Relaxed structures: Pm-3m YAg(111) on Pm-3m FeNi3(111)

1 cell of YAg(111) on 1 of FeNi3(111), with [1-10] along [10-1]; the film is strained by −2.9% and −2.9% in the plane and +2.8% along its normal. The learned potential PET-MAD placed the film on the substrate, for up to three pairs of terminations. DFT then relaxed up to 6 Å on each side of the interface, with the rest of the substrate held and the rest of the film rigid, and the same atoms of each slab alone.

The interface (6 Ag, 6 Fe, 18 Ni and 6 Y atoms), relaxed in r2SCAN+rVV10:
36
Lattice="4.9563 0 0 -2.4781 4.2923 0 0 0 38.4" pbc="T T F"
Ni 0 1.431 7.41
Fe 2.478 1.431 7.41
Ni -1.239 3.577 7.41
Ni 1.239 3.577 7.41
Ni 1.239 0.715 9.434
Ni 3.717 0.715 9.434
Fe 0 2.861 9.434
Ni 2.478 2.861 9.434
Fe 0 0 11.457
Ni 2.478 0 11.457
Ni -1.239 2.146 11.457
Ni 1.239 2.146 11.457
Ni -0.001 1.431 13.475
Fe 2.478 1.432 13.491
Ni -1.24 3.578 13.473
Ni 1.239 3.579 13.475
Ni 1.226 0.708 15.494
Ni 3.731 0.708 15.498
Fe 0 2.863 15.512
Ni 2.479 2.878 15.494
Ni -1.236 2.148 17.466
Ni 1.238 2.148 17.462
Ni 0.001 4.291 17.466
Fe 0.001 0.001 17.669
Ag 2.474 1.436 19.611
Y -0.003 2.866 19.956
Ag 4.952 0.005 21.337
Y 2.469 1.438 22.523
Ag 0.003 2.862 23.584
Y 4.954 0.003 24.603
Ag 2.476 1.434 25.674
Y 0 2.865 26.748
Ag 4.951 0.007 27.933
Y 2.47 1.434 28.906
Ag -0.012 2.866 29.848
Y 4.944 0.005 30.979

The strained slab of Pm-3m YAg(111) alone (6 Ag and 6 Y atoms), relaxed in r2SCAN+rVV10:
12
Lattice="4.9563 0 0 -2.4781 4.2923 0 0 0 25.6" pbc="T T F"
Ag 2.482 1.429 7.159
Y 0 2.861 7.785
Ag 2.477 4.292 8.906
Y 2.474 1.432 10.019
Ag -0.003 2.863 10.975
Y 4.951 0.001 12.12
Ag 2.473 1.432 13.191
Y -0.003 2.864 14.265
Ag 4.949 0.006 15.45
Y 2.467 1.432 16.423
Ag -0.014 2.864 17.365
Y 4.941 0.003 18.496

The interface (6 Ag, 6 Fe, 18 Ni and 6 Y atoms), relaxed in r2SCAN+rVV10:
36
Lattice="4.9563 0 0 -2.4781 4.2923 0 0 0 38.4" pbc="T T F"
Ni 0 1.431 7.513
Fe 2.478 1.431 7.513
Ni -1.239 3.577 7.513
Ni 1.239 3.577 7.513
Ni 1.239 0.715 9.536
Ni 3.717 0.715 9.536
Fe 0 2.861 9.536
Ni 2.478 2.861 9.536
Fe 0 0 11.56
Ni 2.478 0 11.56
Ni -1.239 2.146 11.56
Ni 1.239 2.146 11.56
Ni 0 1.429 13.573
Fe 2.478 1.431 13.603
Ni -1.238 3.576 13.573
Ni 1.241 3.578 13.573
Ni 1.224 0.703 15.587
Ni 3.736 0.705 15.589
Fe 0.004 2.859 15.616
Ni 2.481 2.881 15.587
Ni 2.481 0.027 17.559
Ni 1.265 2.131 17.558
Ni 3.695 2.13 17.56
Fe -2.475 4.291 17.914
Y 0.01 2.858 19.747
Ag 2.487 1.428 19.908
Y -2.46 4.285 21.616
Ag 0.013 2.859 22.881
Y 2.491 1.428 23.657
Ag -2.455 4.284 24.792
Y 0.023 2.853 25.863
Ag 2.498 1.421 26.98
Y -2.457 4.283 27.977
Ag 0.021 2.85 29.019
Y 2.499 1.422 30.15
Ag -2.46 4.287 30.876

The strained slab of Pm-3m YAg(111) alone (6 Ag and 6 Y atoms), relaxed in r2SCAN+rVV10:
12
Lattice="4.9563 0 0 -2.4781 4.2923 0 0 0 25.6" pbc="T T F"
Y 0.029 2.851 7.115
Ag 2.505 1.422 8.19
Y -2.438 4.276 9.226
Ag 0.036 2.847 10.227
Y 2.511 1.418 11.362
Ag -2.453 4.284 12.412
Y 0.026 2.853 13.483
Ag 2.501 1.422 14.6
Y -2.454 4.283 15.597
Ag 0.024 2.85 16.639
Y 2.502 1.423 17.769
Ag -2.457 4.287 18.496
